Relaxed point defects in NiPtSi2 (P21/m)

Each is one defect in a periodic cell, named by the atoms that it adds and removes. Nearby atoms may have rearranged, and its site needn't be the most stable one. Unless it was free, the lattice is the bulk crystal's, which may come from another functional.

One Ni vacancy (Ni15Pt16Si32), relaxed in r2SCAN:
63
Lattice="-5.2565 6.9771 -5.8661 -5.2565 -6.9771 -5.8661 -5.3396 -6.9771 5.8501" pbc="T T T"
Si -9.007 -0.854 -9.294
Si -12.121 -2.613 -8.319
Ni -10.568 -4.38 -7.675
Ni -10.563 -0.935 -7.624
Pt -13.211 -4.372 -7.046
Pt -7.895 -4.357 -7.035
Pt -7.907 -0.869 -7.043
Pt -7.907 2.613 -7.043
Si -9.712 0.872 -6.39
Si -9.686 -6.105 -6.336
Si -9.704 -2.659 -6.317
Si -15.055 -6.105 -6.239
Si -6.088 -4.45 -5.385
Si -11.416 -4.371 -5.389
Si -6.112 -0.89 -5.395
Si -6.112 2.634 -5.395
Pt -13.241 -6.105 -4.681
Pt -7.852 -6.105 -4.678
Pt -7.899 -2.607 -4.689
Pt -7.917 0.872 -4.709
Ni -10.538 -6.105 -4.067
Ni -10.538 -2.652 -4.053
Ni -5.256 -2.682 -4.091
Ni -5.247 0.872 -4.081
Ni -5.256 4.427 -4.091
Si -8.965 -7.837 -3.407
Si -8.965 -4.373 -3.407
Si -3.751 -4.379 -3.428
Si -8.998 -0.871 -3.42
Si -3.713 -0.878 -3.413
Si -3.713 2.623 -3.413
Si -12.164 -9.588 -2.471
Si -12.175 -6.105 -2.478
Si -6.648 -6.105 -2.529
Si -12.164 -2.622 -2.471
Si -6.865 -2.62 -2.453
Si -6.863 0.872 -2.473
Ni -10.613 -11.335 -1.852
Ni -10.613 -0.875 -1.852
Ni -10.605 -7.836 -1.834
Ni -10.605 -4.374 -1.834
Ni -5.307 -4.297 -1.758
Ni -5.312 -0.853 -1.809
Pt -7.931 -7.809 -1.185
Pt -7.931 -4.401 -1.185
Pt -7.955 -0.861 -1.18
Pt -2.639 -0.876 -1.169
Si -9.727 -9.587 -0.527
Si -9.737 -6.105 -0.5
Si -9.727 -2.623 -0.527
Si -4.448 -2.574 -0.451
Si -6.148 -7.875 0.487
Si -6.148 -4.335 0.487
Si -6.16 -0.862 0.477
Si -0.832 -0.782 0.481
Pt -7.959 -9.584 1.161
Pt -7.947 -6.105 1.165
Pt -7.959 -2.626 1.161
Pt -2.643 -2.626 1.177
Ni -5.29 -6.105 1.777
Ni -5.281 -2.581 1.813
Si -3.741 -4.362 2.446
Si -6.903 -6.105 3.385

One Si vacancy (Ni16Pt16Si31), relaxed in r2SCAN:
63
Lattice="-5.2565 6.9771 -5.8661 -5.2565 -6.9771 -5.8661 -5.3396 -6.9771 5.8501" pbc="T T T"
Si -8.965 -0.882 -9.254
Si -12.128 -2.632 -8.343
Ni -10.563 -4.359 -7.686
Ni -10.617 -0.965 -7.715
Pt -13.207 -4.366 -7.06
Pt -7.928 -0.905 -7.051
Pt -7.928 2.649 -7.051
Pt -7.898 -4.348 -7.028
Si -15.009 -6.105 -6.36
Si -9.697 -2.582 -6.362
Si -9.687 -6.105 -6.346
Si -11.422 -4.374 -5.407
Si -6.105 -4.343 -5.366
Si -6.144 -0.825 -5.403
Si -6.144 2.57 -5.403
Pt -13.219 -6.105 -4.713
Pt -7.895 -6.105 -4.695
Pt -7.921 -2.601 -4.692
Pt -7.951 0.872 -4.692
Ni -10.562 -6.105 -4.052
Ni -10.549 -2.662 -4.068
Ni -5.244 -2.576 -4.082
Ni -5.244 4.32 -4.082
Ni -5.236 -6.105 -4.048
Ni -5.213 0.872 -4.041
Si -9.045 -0.848 -3.451
Si -8.97 -7.842 -3.405
Si -8.97 -4.368 -3.405
Si -3.708 -4.351 -3.388
Si -3.668 -0.87 -3.404
Si -3.668 2.614 -3.404
Si -12.155 -9.57 -2.469
Si -12.155 -2.64 -2.469
Si -6.872 -2.601 -2.477
Si -6.895 0.872 -2.51
Si -12.231 -6.105 -2.444
Si -6.82 -6.105 -2.443
Ni -10.609 -11.311 -1.792
Ni -10.596 -7.805 -1.826
Ni -10.596 -4.405 -1.826
Ni -5.36 -4.267 -1.848
Ni -10.609 -0.899 -1.792
Ni -5.306 -0.874 -1.819
Pt -7.925 -7.842 -1.17
Pt -7.925 -4.368 -1.17
Pt -7.951 -0.867 -1.194
Pt -2.641 -0.884 -1.162
Si -9.742 -9.552 -0.49
Si -9.716 -6.105 -0.467
Si -9.742 -2.658 -0.49
Si -4.441 -2.651 -0.496
Si -6.068 -7.809 0.449
Si -6.068 -4.401 0.449
Si -6.165 -0.858 0.459
Si -0.849 -0.89 0.5
Pt -7.934 -9.589 1.155
Pt -7.911 -6.105 1.169
Pt -7.934 -2.621 1.155
Pt -2.665 -2.632 1.174
Ni -5.315 -6.105 1.839
Ni -5.293 -2.57 1.798
Si -3.789 -4.385 2.415
Si -6.891 -6.105 3.424
